Relaxed surfaces of Ac5Ir2O12 (C2/m)

Miller indices refer to the conventional cell with roughly a = 13.3 Å, b = 6.4 Å, c = 8.0 Å, beta = 107.0°. A slab's termination, or an adsorbate's site, needn't be the most stable one. Unless it was free, the lattice is the bulk crystal's, which may come from another functional.

A (001) slab (20 Ac, 8 Ir and 48 O atoms), relaxed in r2SCAN:
76
Lattice="7.3395 0 0 -1.8877 11.4179 0 0 0 31.0181" pbc="T T F"
O 5.126 3.105 8.614
O 6.261 5.48 8.612
O 0.513 8.814 8.614
O 1.647 11.189 8.612
Ir 4.515 4.856 8.943
Ir -0.098 10.565 8.943
Ac 0.24 3.392 9.299
Ac 2.966 9.101 9.299
O 1.28 0.948 9.49
O 2.794 4.121 9.49
O 4.005 6.657 9.49
O 5.52 9.83 9.49
Ac 3.867 1.659 10.366
Ac -0.746 7.368 10.366
O 6.375 2.24 11.087
O 0.377 5.054 11.086
O 1.761 7.949 11.087
O 3.103 10.763 11.086
Ac 2.75 5.699 11.604
Ac -1.864 11.408 11.604
O 2.422 0.635 12.333
O 3.756 3.426 12.332
O 5.147 6.343 12.333
O -0.857 9.135 12.332
Ac 6.12 4.089 12.723
Ac 1.506 9.798 12.723
Ac 2.989 2.078 14.187
Ac 5.715 7.787 14.187
O 6.611 0.35 14.315
O 0.662 3.191 14.294
O 1.998 6.059 14.315
O 3.387 8.9 14.294
O 5.347 2.773 14.956
O -0.681 5.519 14.954
O 0.733 8.482 14.956
O 2.045 11.228 14.954
Ir 6.956 1.898 15.509
Ir 1.01 4.816 15.509
Ir 2.343 7.607 15.509
Ir 3.736 10.525 15.509
O 1.308 1.196 16.064
O 2.62 3.942 16.062
O 4.034 6.905 16.064
O 5.346 9.651 16.062
O 5.969 0.656 16.703
O -0.035 3.523 16.724
O 1.355 6.365 16.703
O 2.691 9.232 16.724
Ac 4.978 4.636 16.831
Ac 0.364 10.345 16.831
Ac 1.847 2.626 18.295
Ac 4.573 8.335 18.295
O 2.819 0.371 18.685
O 4.21 3.288 18.686
O 5.545 6.08 18.685
O -0.403 8.997 18.686
Ac 5.217 1.015 19.414
Ac 0.603 6.724 19.414
O 0.25 1.66 19.932
O 1.592 4.474 19.931
O 2.976 7.369 19.932
O 4.318 10.183 19.931
Ac 4.099 5.055 20.652
Ac -0.514 10.764 20.652
O 3.961 0.058 21.528
O 5.173 2.594 21.528
O -0.653 5.767 21.528
O 0.559 8.303 21.528
Ac 0.387 3.322 21.719
Ac 3.113 9.031 21.719
Ir 3.451 1.859 22.075
Ir -1.162 7.568 22.075
O 1.706 1.234 22.406
O 2.84 3.609 22.404
O 4.432 6.943 22.406
O 5.566 9.318 22.404

A (001) slab (20 Ac, 8 Ir and 48 O atoms, net moment 2 μB), relaxed in r2SCAN with the first 32 atoms held:
76
Lattice="7.3395 0 0 -1.8877 11.4179 0 0 0 29.5533" pbc="T T F"
Ac 3.927 1.63 11.841
Ac -0.687 7.339 11.841
O 6.336 2.217 12.337
O 0.372 5.096 12.337
O 1.723 7.926 12.337
O 3.098 10.805 12.337
Ac 0 0 12.943
Ac 2.726 5.709 12.943
O 2.354 0.613 13.549
O 3.729 3.492 13.549
O 5.08 6.322 13.549
O -0.885 9.201 13.549
Ac 6.139 4.079 14.044
Ac 1.525 9.788 14.044
O 6.621 0.345 15.548
Ac 2.979 2.083 15.509
O 0.669 3.188 15.538
O 2.007 6.054 15.548
Ac 5.705 7.792 15.509
O 3.395 8.897 15.538
O 5.307 2.802 16.164
O -0.729 5.53 16.161
O 0.693 8.511 16.164
O 1.997 11.239 16.161
Ir 6.959 1.904 16.747
Ir 1.008 4.811 16.747
Ir 2.345 7.613 16.747
Ir 3.733 10.52 16.747
O 1.356 1.185 17.333
O 2.66 3.912 17.331
O 4.082 6.894 17.333
O 5.386 9.621 17.331
O 2.754 2.19 7.931
O 5.536 7.87 7.927
O 4.126 5.036 8
O -0.467 10.744 8.002
Ac 5.113 1.082 8.068
Ac 0.502 6.752 8.055
O -0.013 1.682 8.71
O 1.392 4.654 8.701
O 2.768 7.435 8.658
O 4.153 10.302 8.662
Ir 1.729 0.893 9.103
Ir 3.108 3.806 9.102
Ir 4.433 6.604 9.105
Ir -1.502 9.522 9.104
O 3.545 0.194 9.673
O 4.788 2.845 9.675
O 6.222 5.905 9.666
O 0.172 8.557 9.661
O 2.084 2.507 10.323
O 4.801 8.224 10.331
Ac -0.219 3.604 10.363
O 3.54 5.345 10.366
Ac 2.502 9.326 10.375
O -1.071 11.001 10.372
O 5.938 0.679 17.944
Ac 4.954 4.65 17.917
O 1.329 6.374 17.925
Ac 0.352 10.348 17.911
O -0.066 3.528 17.985
O 2.676 9.27 17.981
Ac 1.767 2.66 19.506
Ac 4.496 8.373 19.49
O 2.834 0.363 20.071
O 4.223 3.282 20.075
O 5.562 6.071 20.071
O -0.381 8.984 20.066
Ac 5.309 0.971 20.209
Ac 0.695 6.68 20.204
O 0.216 1.46 21.01
O 1.725 4.629 21.004
O 2.939 7.168 20.995
O 4.456 10.334 21
Ac -0.7 10.85 21.548
Ac 3.911 5.147 21.551

A (11-2) slab (40 Ac, 16 Ir and 96 O atoms), relaxed in r2SCAN:
152
Lattice="12.9016 0 0 -0.2447 14.6782 0 0 0 28.0247" pbc="T T F"
O 1.227 6.597 8.064
O 3.954 7.223 8.135
O 1.105 13.936 8.064
O 3.832 14.562 8.135
O 2.055 3.935 8.156
O 1.933 11.274 8.156
O 10.452 3.65 8.348
O 10.33 10.989 8.348
O 8.489 0.224 8.351
O 4.611 4.626 8.368
Ir 2.926 5.63 8.36
O 8.367 7.563 8.351
O 4.488 11.965 8.368
Ir 2.804 12.97 8.36
Ac 12.702 3.049 8.95
Ac 10.143 6.029 8.924
Ac 12.579 10.388 8.95
Ac 10.021 13.369 8.924
Ac 3.834 2.312 8.995
Ac 6.25 6.488 9.004
Ac 3.712 9.651 8.995
Ac 6.128 13.827 9.004
Ac 8.455 2.504 9.164
Ac 8.332 9.843 9.164
O 11.852 0.665 9.569
O 11.73 8.004 9.569
O 6.119 1.574 9.725
O 5.996 8.913 9.725
O 8.103 4.937 9.816
Ir 0.597 6.997 9.835
O 7.981 12.276 9.816
Ir 0.475 14.336 9.835
O 1.641 1.427 9.859
O 12.478 5.281 9.916
O 1.519 8.766 9.859
O 12.356 12.62 9.916
O 2.311 6.03 10.133
O 2.189 13.369 10.133
O 9.501 1.97 11.305
O 9.378 9.309 11.305
O 12.293 2.69 11.407
O 3.795 2.927 11.391
O 5.758 6.329 11.432
O 10.21 6.554 11.399
O 12.171 10.029 11.407
O 3.672 10.266 11.391
O 5.636 13.668 11.432
O 10.087 13.893 11.399
Ir 11.247 0.989 11.499
Ir 11.124 8.328 11.499
O -0.031 7.33 11.761
O -0.153 14.669 11.761
Ac 5.642 1.388 12.215
Ac 5.519 8.727 12.215
Ac 8.053 5.623 12.263
Ac 7.931 12.962 12.263
Ac 1.689 1.86 12.384
Ac 12.062 4.993 12.418
Ac 3.646 5.269 12.359
Ac 1.567 9.199 12.384
Ac 11.94 12.332 12.418
Ac 3.524 12.608 12.359
O 7.199 3.298 12.925
O 7.077 10.637 12.925
O 3.559 0.293 13.134
O 1.496 4.266 13.148
O 3.437 7.632 13.134
O 1.374 11.605 13.148
O 7.922 0.602 13.219
Ir 8.963 2.285 13.18
O 9.877 4.037 13.239
O 7.8 7.941 13.219
Ir 8.841 9.624 13.18
O 9.754 11.376 13.239
O 10.701 1.3 13.386
O 10.579 8.639 13.386
O 4.854 4.61 14.638
O 4.732 11.949 14.638
O 5.679 1.872 14.786
Ir 6.592 3.624 14.845
O 7.633 5.307 14.806
O 5.556 9.211 14.786
Ir 6.47 10.964 14.845
O 7.511 12.646 14.806
O 1.157 1.643 14.877
O 11.996 5.617 14.891
O 1.035 8.982 14.877
O 11.874 12.956 14.891
O 8.356 2.612 15.1
O 8.234 9.951 15.1
Ac 3.493 0.917 15.607
Ac 0.965 4.05 15.64
Ac 3.371 8.256 15.607
Ac 0.842 11.389 15.64
Ac 11.909 0.641 15.665
Ac 11.787 7.98 15.665
Ac 7.502 0.286 15.762
Ac 9.914 4.521 15.81
Ac 7.379 7.626 15.762
Ac 9.791 11.86 15.81
O 2.562 5.918 16.263
O 2.44 13.258 16.263
Ir 4.308 4.92 16.526
Ir 4.186 12.26 16.526
O 11.761 2.983 16.634
O 3.262 3.22 16.618
O 5.223 6.694 16.626
O 9.675 6.919 16.593
O 11.638 10.322 16.634
O 3.14 10.559 16.618
O 5.101 14.034 16.626
O 9.552 14.259 16.593
O 6.054 3.939 16.72
O 5.932 11.278 16.72
O 0.22 7.219 17.892
O 0.098 14.558 17.892
O 3.077 0.628 18.109
O 2.955 7.968 18.109
O 7.452 0.972 18.209
O 1.012 4.482 18.166
Ir 1.934 6.252 18.19
O 7.33 8.311 18.209
O 0.89 11.821 18.166
Ir 1.812 13.591 18.19
O 9.437 4.335 18.3
O 9.314 11.674 18.3
O 3.703 5.245 18.455
O 3.581 12.584 18.455
Ac 7.101 3.406 18.861
Ac 6.978 10.745 18.861
Ac 11.721 3.598 19.03
Ac 9.183 6.761 19.021
Ac 11.598 10.937 19.03
Ac 9.06 14.1 19.021
Ac 2.853 2.861 19.075
Ac 5.29 7.219 19.101
Ac 2.731 10.2 19.075
Ac 5.167 14.558 19.101
Ir 12.629 0.279 19.665
O 10.944 1.283 19.657
O 5.103 2.26 19.676
O 7.066 5.685 19.674
Ir 12.507 7.618 19.665
O 10.822 8.622 19.657
O 4.981 9.599 19.676
O 6.944 13.025 19.674
O 0.599 1.974 19.869
O 11.479 6.025 19.89
O 0.476 9.313 19.869
O 11.357 13.364 19.89
O 1.304 6.652 19.961
O 1.182 13.991 19.961
